Relaxed point defects in AgAl5S8 (F-43m)

Each is one defect in a periodic cell, named by the atoms that it adds and removes. Nearby atoms may have rearranged, and its site needn't be the most stable one. Unless it was free, the lattice is the bulk crystal's, which may come from another functional.

One interstitial H atom (Ag4Al20HS32, charge +1), loosely relaxed in HSE06:
57
Lattice="0 10.121 0 -10.121 0 0 0 0 10.121" pbc="T T T"
Ag -10.073 0.052 0.033
S -6.332 1.107 1.108
S -9.017 3.787 1.109
S -1.155 6.258 1.192
S -3.866 8.967 1.191
Al -3.711 1.342 1.332
Al -1.337 3.769 1.313
Al -8.784 6.42 1.332
Al -6.35 8.786 1.317
S -1.37 1.4 1.402
S -3.68 3.676 1.406
S -6.451 6.445 1.408
S -8.72 8.762 1.405
Al -8.54 1.579 1.562
Al -2.523 7.6 2.556
H -6.933 3.239 3.411
S -3.666 1.41 3.662
S -1.33 3.672 3.671
S -8.718 6.462 3.662
S -6.449 8.789 3.675
S -9.007 1.118 3.777
Al -1.329 1.316 3.766
Al -3.633 3.751 3.754
Al -6.375 6.484 3.759
Al -8.805 8.797 3.769
S -3.852 6.269 3.908
S -1.193 8.932 3.888
S -6.088 4.045 4.065
Ag -5.032 0.028 5.07
Ag -10.1 5.094 5.068
S -1.153 1.195 6.249
S -3.839 3.907 6.274
S -6.219 6.289 6.281
S -8.93 8.974 6.25
Al -8.783 1.343 6.411
S -6.45 1.41 6.448
Al -3.691 6.433 6.424
Al -1.312 8.812 6.412
S -8.72 3.678 6.451
Al -6.366 3.766 6.488
S -1.351 6.48 6.476
S -3.645 8.774 6.475
Al -2.516 2.56 7.598
Al -7.565 7.611 7.601
S -8.711 1.413 8.749
Al -6.348 1.316 8.787
S -6.45 3.674 8.795
Al -8.808 3.775 8.79
Al -1.308 6.42 8.808
S -3.634 6.49 8.759
Al -3.704 8.816 8.807
S -1.344 8.781 8.773
S -1.192 3.892 8.929
S -6.231 8.934 8.93
S -3.867 1.194 8.962
S -8.931 6.258 8.965
Ag -5.027 5.1 10.116

One interstitial H atom (Ag4Al20HS32, atomic moments summing to 0.7 μB), loosely relaxed in HSE06:
57
Lattice="0 10.121 0 -10.121 0 0 0 0 10.121" pbc="T T T"
S -6.211 1.14 1.133
S -8.913 3.849 1.209
S -1.198 6.247 1.154
S -3.884 8.934 1.163
Al -3.698 1.326 1.306
Al -1.291 3.726 1.332
Al -8.797 6.343 1.325
Al -6.402 8.75 1.304
S -1.363 1.382 1.366
S -3.653 3.67 1.386
S -6.454 6.414 1.363
S -8.748 8.703 1.38
Al -2.536 7.588 2.505
Al -7.436 2.37 2.689
S -3.607 1.403 3.653
Al -1.285 1.351 3.705
S -1.363 3.69 3.675
Al -3.697 3.751 3.73
Al -6.415 6.345 3.703
S -8.751 6.425 3.663
S -6.471 8.672 3.658
Al -8.822 8.755 3.724
H -6.306 1.246 3.812
S -8.991 1.142 3.915
S -6.211 3.927 3.918
S -3.885 6.246 3.865
S -1.192 8.938 3.862
Ag -5.231 0.176 4.882
Ag 0.001 5.081 5.098
S -1.192 1.195 6.24
S -3.884 3.895 6.243
S -6.259 6.249 6.239
S -8.961 8.936 6.242
Al -3.773 6.454 6.347
S -3.772 8.834 6.344
Al -8.823 1.332 6.424
Al -6.402 3.753 6.429
S -1.437 6.491 6.411
Al -1.39 8.828 6.351
S -6.472 1.399 6.507
S -8.748 3.677 6.476
Al -2.536 2.553 7.589
Al -7.616 7.588 7.589
S -3.706 6.502 8.678
Al -3.773 8.832 8.724
S -1.437 8.768 8.688
S -8.75 1.394 8.754
Al -6.415 1.353 8.834
Al -8.796 3.732 8.836
S -6.453 3.693 8.765
Al -1.364 6.422 8.757
S -3.885 1.193 8.931
S -1.197 3.904 8.93
S -8.973 6.248 8.929
S -6.259 8.939 8.929
Ag -4.994 5.078 10.101
Ag 0.001 10.081 10.097

One interstitial H atom (Ag4Al20HS32, charge -1), loosely relaxed in HSE06:
57
Lattice="0 10.121 0 -10.121 0 0 0 0 10.121" pbc="T T T"
Ag -10.086 0.036 0.019
S -6.187 1.023 1.164
S -9.1 3.936 1.164
S -1.195 6.285 1.195
S -3.838 8.929 1.195
Al -3.734 1.325 1.358
S -1.39 1.396 1.393
S -3.691 3.679 1.422
Al -1.361 3.751 1.353
Al -8.8 6.389 1.357
S -6.445 6.432 1.421
S -8.727 8.733 1.394
Al -6.372 8.762 1.353
H -6.466 3.66 1.469
Al -7.379 2.744 2.355
Al -2.496 7.627 2.55
S -3.631 1.406 3.696
Al -1.266 1.374 3.726
S -1.391 3.707 3.707
S -8.717 6.493 3.696
S -6.416 8.733 3.707
Al -8.749 8.858 3.727
S -8.865 1.258 3.843
Al -3.735 3.746 3.777
Al -6.378 6.39 3.775
S -3.844 6.279 3.908
S -1.143 8.98 3.895
S -6.189 3.937 4.074
Ag -5.042 0.038 5.063
Ag -10.085 5.082 5.062
S -1.143 1.205 6.244
S -8.919 8.98 6.244
S -3.839 3.906 6.294
S -6.218 6.285 6.293
Al -8.749 1.375 6.365
Al -3.694 6.43 6.401
Al -1.303 8.821 6.402
S -6.415 1.397 6.488
S -8.727 3.709 6.488
Al -6.374 3.75 6.459
S -1.354 6.478 6.451
S -3.646 8.77 6.451
Al -2.497 2.55 7.596
Al -7.574 7.626 7.596
S -8.717 1.406 8.731
S -3.637 6.487 8.734
S -1.353 8.77 8.744
Al -6.379 1.324 8.832
Al -8.799 3.745 8.832
S -6.444 3.679 8.79
Al -1.304 6.43 8.79
Al -3.694 8.82 8.791
S -3.843 1.19 8.943
S -1.194 3.907 8.936
S -8.934 6.28 8.943
S -6.217 8.929 8.937
Ag -5.011 5.112 10.11
